Relaxed surfaces of Tl3PO4 (P63)

Miller indices refer to the conventional cell with roughly a = 8.4 Å, c = 5.1 Å. A slab's termination, or an adsorbate's site, needn't be the most stable one. Unless it was free, the lattice is the bulk crystal's, which may come from another functional.

A (10-10) slab (16 O, 4 P and 12 Tl atoms), relaxed in r2SCAN:
32
Lattice="5.0923 0 0 0 8.5212 0 0 0 27.8283" pbc="T T F"
Tl 5.004 5.843 7.292
O 1.945 4.616 7.649
Tl 5.007 2.006 8.494
O 4.045 4.332 9.027
P 2.471 4.315 9.054
Tl 2.425 7.764 9.224
O 2.012 2.922 9.541
O 2.018 5.4 10.068
O 4.58 7.418 10.458
O 4.546 1.389 10.939
Tl 4.958 5.038 11.32
O 1.516 0.02 11.447
P 5.043 0.012 11.427
Tl 2.444 2.361 11.946
O 4.544 8.246 12.86
Tl 2.416 6.948 13.255
Tl 4.962 1.574 14.574
O 1.998 0.275 14.969
Tl 4.99 6.16 15.883
P 2.497 8.509 16.402
O 4.063 8.501 16.381
Tl 2.412 3.483 16.508
O 2 7.133 16.889
O 2.034 1.103 17.37
O 4.564 3.121 17.761
O 4.558 5.6 18.287
Tl 4.971 0.757 18.604
O 1.499 4.189 18.802
P 5.017 4.206 18.775
Tl 2.461 6.515 19.334
O 4.491 3.905 20.179
Tl 2.458 2.678 20.537

A (13-40) slab (40 O, 10 P and 30 Tl atoms), relaxed in r2SCAN:
80
Lattice="5.0923 0 0 0 30.7237 0 0 0 26.6749" pbc="T T F"
O 1.953 26.689 7.347
Tl 5.026 27.986 7.32
Tl 2.473 21.229 7.591
Tl 4.994 23.969 7.583
P 2.482 26.051 8.633
O 4.056 26.096 8.621
O 4.505 20.597 8.7
O 2.049 24.569 8.746
Tl 4.944 5.51 9.37
O 1.924 4.293 9.536
Tl 5.018 1.468 9.631
Tl 2.426 29.341 9.679
O 4.568 22.868 9.84
O 1.505 21.378 9.882
P 5.024 21.386 9.903
O 2.011 26.834 9.886
O 4.05 3.586 10.689
P 2.478 3.598 10.779
O 4.572 28.714 10.801
O 1.984 2.141 10.895
Tl 2.422 23.497 11.006
Tl 4.953 26.193 11.038
Tl 2.461 19.367 11.17
O 4.558 20.754 11.235
Tl 4.937 13.768 11.415
Tl 2.402 6.905 11.583
Tl 5.042 9.772 11.599
O 1.913 12.545 11.588
O 4.542 0.3 11.847
O 1.511 29.573 12.018
P 5.038 29.571 12.004
O 2.107 4.383 12.07
O 4.654 6.273 12.553
O 4.044 11.839 12.733
P 2.473 11.849 12.83
O 1.974 10.394 12.945
Tl 2.454 0.966 13.089
Tl 4.946 3.761 13.051
O 1.99 20.667 13.345
Tl 4.98 22.07 13.323
O 4.536 28.964 13.33
Tl 2.434 27.561 13.352
Tl 2.4 15.146 13.624
Tl 5 17.941 13.586
O 4.52 8.513 13.73
P 5.02 7.058 13.845
O 1.498 7.068 13.942
O 2.107 12.634 14.122
O 4.654 14.524 14.605
P 2.492 20.06 14.671
O 4.057 20.058 14.657
O 1.995 18.607 14.828
O 4.459 6.362 15.087
Tl 2.496 9.135 15.076
Tl 4.949 12.002 15.092
Tl 2.391 5.139 15.26
O 2.012 28.877 15.439
Tl 5.007 30.263 15.505
Tl 2.407 23.437 15.637
Tl 4.968 26.133 15.669
O 4.53 16.766 15.78
P 5.025 15.309 15.895
O 2.026 20.917 15.874
O 1.504 15.321 15.986
O 4.557 22.797 16.789
O 2.022 26.762 16.835
P 2.477 28.244 16.772
O 4.051 28.253 16.793
Tl 2.472 17.438 17.044
Tl 4.973 20.289 16.996
O 4.47 14.614 17.139
Tl 2.397 13.397 17.305
O 4.595 25.062 17.929
P 5.028 23.58 18.042
O 1.959 29.034 17.975
O 1.509 23.534 18.054
Tl 2.448 25.661 19.092
Tl 5.019 28.402 19.084
O 4.499 22.942 19.328
Tl 2.479 21.644 19.355

A (11-20) slab (24 O, 6 P and 18 Tl atoms), relaxed in r2SCAN:
48
Lattice="5.0923 0 0 0 14.7592 0 0 0 27.6118" pbc="T T F"
Tl 2.474 12.844 7.293
Tl 4.99 0.738 8.03
O 4.5 11.925 8.19
O 1.946 3.42 8.546
Tl 5.017 4.677 8.862
O 2.043 0.999 9.314
O 1.5 12.372 9.536
P 2.476 2.455 9.608
O 4.05 2.503 9.607
P 5.019 12.369 9.559
O 4.558 13.813 9.893
Tl 2.454 10.091 10.248
O 4.558 11.403 10.676
O 2.008 2.868 11.028
Tl 2.418 14.109 11.192
Tl 2.421 5.335 11.504
Tl 4.947 1.944 11.963
Tl 4.986 8.051 12.211
O 4.571 4.436 12.425
O 2 10.787 12.688
Tl 4.975 12.129 13.036
O 2.001 8.394 13.539
O 1.515 4.927 13.825
P 5.041 4.924 13.817
P 2.494 9.835 13.795
O 4.061 9.833 13.787
O 4.547 6.365 14.073
Tl 2.429 2.63 14.576
O 4.546 3.973 14.924
O 2.024 10.323 15.187
Tl 2.44 6.708 15.401
Tl 2.401 12.815 15.649
Tl 4.967 9.424 16.107
Tl 4.964 0.651 16.42
O 4.554 11.891 16.584
O 2.012 3.356 16.936
Tl 5 4.668 17.363
O 2.011 0.946 17.719
O 1.504 12.256 18.005
P 5.022 12.304 18.004
P 2.472 2.39 18.053
O 4.046 2.387 18.076
O 4.589 13.76 18.298
Tl 2.47 10.082 18.75
O 4.492 11.339 19.065
O 1.954 2.834 19.422
Tl 2.444 14.021 19.582
Tl 5.02 1.915 20.319
